Relaxed crystal structures

Ca3Ni2Be2P4 (P-3m1), relaxed in r2SCAN:
{"group": "P-3m1", "cell": {"a": 3.791, "c": 15.032}, "sites": [["Ca", "1a", 0, 0, 0], ["Ca", "2c", 0, 0, 0.2811], ["Ni", "2d", "1/3", "2/3", 0.1403], ["Be", "2d", "1/3", "2/3", 0.5537], ["P", "2d", "1/3", "2/3", 0.4056], ["P", "2d", "1/3", "2/3", 0.8588]]}

Li3YP2 (P-3m1), relaxed in r2SCAN:
{"group": "P-3m1", "cell": {"a": 4.106, "c": 6.618}, "sites": [["Y", "1a", 0, 0, 0], ["Li", "1b", 0, 0, 0.5], ["Li", "2d", "1/3", "2/3", 0.6464], ["P", "2d", "1/3", "2/3", 0.2526]]}

Li3LuP2 (P-3m1), relaxed in r2SCAN:
{"group": "P-3m1", "cell": {"a": 4.055, "c": 6.501}, "sites": [["Lu", "1a", 0, 0, 0], ["Li", "1b", 0, 0, 0.5], ["Li", "2d", "1/3", "2/3", 0.6493], ["P", "2d", "1/3", "2/3", 0.2473]]}

BP (P-3m1), relaxed in r2SCAN:
{"group": "P-3m1", "cell": {"a": 3.212, "c": 15.707}, "sites": [["B", "2c", 0, 0, 0.0559], ["P", "2d", "1/3", "2/3", 0.098], ["B", "2d", "1/3", "2/3", 0.2237], ["P", "2d", "1/3", "2/3", 0.7358], ["B", "2d", "1/3", "2/3", 0.6095], ["P", "2c", 0, 0, 0.4295]]}

Li6LuP3 (P-3m1), relaxed in r2SCAN:
{"group": "P-3m1", "cell": {"a": 4.122, "c": 10.596}, "sites": [["Lu", "1a", 0, 0, 0], ["P", "1b", 0, 0, 0.5], ["P", "2d", "1/3", "2/3", 0.1533], ["Li", "2d", "1/3", "2/3", 0.7748], ["Li", "2c", 0, 0, 0.2832], ["Li", "2d", "1/3", "2/3", 0.442]]}

Li3LuP2 (P-3m1), relaxed in r2SCAN:
{"group": "P-3m1", "cell": {"a": 4.048, "c": 13.07}, "sites": [["P", "1a", 0, 0, 0], ["P", "1b", 0, 0, 0.5], ["P", "2d", "1/3", "2/3", 0.2426], ["Lu", "2d", "1/3", "2/3", 0.8808], ["Li", "2d", "1/3", "2/3", 0.6343], ["Li", "2c", 0, 0, 0.2969], ["Li", "2d", "1/3", "2/3", 0.4389]]}

NaLi2LuP2 (P-3m1), relaxed in r2SCAN:
{"group": "P-3m1", "cell": {"a": 4.123, "c": 7.002}, "sites": [["Lu", "1a", 0, 0, 0], ["Na", "1b", 0, 0, 0.5], ["Li", "2d", "1/3", "2/3", 0.6944], ["P", "2d", "1/3", "2/3", 0.2281]]}

NaLi2YP2 (P-3m1), relaxed in PBEsol:
{"group": "P-3m1", "cell": {"a": 4.152, "c": 6.911}, "sites": [["Y", "1a", 0, 0, 0], ["Na", "1b", 0, 0, 0.5], ["Li", "2d", "1/3", "2/3", 0.6806], ["P", "2d", "1/3", "2/3", 0.2351]]}

NaLi2YP2 (P-3m1), relaxed in r2SCAN:
{"group": "P-3m1", "cell": {"a": 4.181, "c": 6.983}, "sites": [["Y", "1a", 0, 0, 0], ["Na", "1b", 0, 0, 0.5], ["Li", "2d", "1/3", "2/3", 0.6781], ["P", "2d", "1/3", "2/3", 0.2376]]}
